Relaxed point defects in GeGa15Ti16Os16Ir16 (I-42m)

Each is one defect in a periodic cell, named by the atoms that it adds and removes. Nearby atoms may have rearranged, and its site needn't be the most stable one. Unless it was free, the lattice is the bulk crystal's, which may come from another functional.

One interstitial H atom (Ga15GeHIr16Os16Ti16), relaxed in r2SCAN with the lattice free:
65
Lattice="6.1691 6.0629 -6.0573 6.1683 6.0893 6.083 6.1692 -6.0637 6.0565" pbc="T T T"
Os 7.691 4.574 -4.529
Ti 3.128 3.03 -2.997
Ga 6.173 3.048 -3.029
Ti 9.259 9.111 -2.986
Os 4.655 1.528 -1.489
Ir 7.693 1.526 -1.486
Ir 7.729 4.563 -1.48
Ir 10.79 4.554 -1.508
Ir 7.741 7.582 -1.468
Ti 3.073 0.003 0.007
Ti 9.27 0.002 0.007
Ti 6.171 3.036 0.023
Ga 9.286 3.015 0.023
Ti 12.338 3.018 0.008
Ga 6.17 6.062 0.003
Ti 9.342 6.077 0.019
Ga 9.334 9.143 0.013
Os 10.815 -1.493 1.524
Ir 4.636 1.537 1.521
Os 7.698 1.538 1.525
Os 10.806 1.518 1.538
Os 13.875 1.522 1.535
Ir 13.866 4.547 1.54
Ir 7.739 4.585 1.515
Os 10.807 4.555 1.545
Ir 7.915 7.6 1.519
Ir 10.864 7.596 1.543
Os 13.829 7.588 1.547
Ga 3.092 0.007 3.015
Ti 6.17 0.001 3.027
Ga 9.248 0.01 3.016
Ti 12.341 0.018 3.025
Ti 9.257 3.041 3.022
Ga 6.169 3.076 3.047
Ti 15.372 9.124 3.037
Ga 6.17 -3.011 3.073
Ga 12.338 3.025 3.058
Ga 9.306 6.085 3.083
Ti 12.341 6.071 3.073
Ga 15.374 6.079 3.083
Os 7.719 -1.501 4.545
Os 4.639 1.525 4.538
Ir 7.695 1.532 4.542
Os 7.709 4.591 4.541
Os 7.717 7.605 4.55
Ir 10.785 -1.498 4.569
Ir 10.771 1.519 4.594
Ir 10.797 4.533 4.594
Os 13.874 4.534 4.588
Ge 6.171 -6.05 6.043
Ga 9.225 -3.047 6.058
Ga 6.17 0.007 6.069
Ti 9.167 0.014 6.077
Ti 12.337 3.026 6.123
Ti 6.172 3.077 6.073
Ga 9.177 3.079 6.09
Ga 12.339 6.068 6.101
Ir 10.772 -1.483 7.565
Ir 10.6 1.531 7.585
H 12.344 1.54 7.597
Os 10.797 4.545 7.607
Ir 13.889 4.546 7.603
Ti 12.339 0.06 9.1
Os 10.804 -1.47 10.595
Os 10.791 1.545 10.611
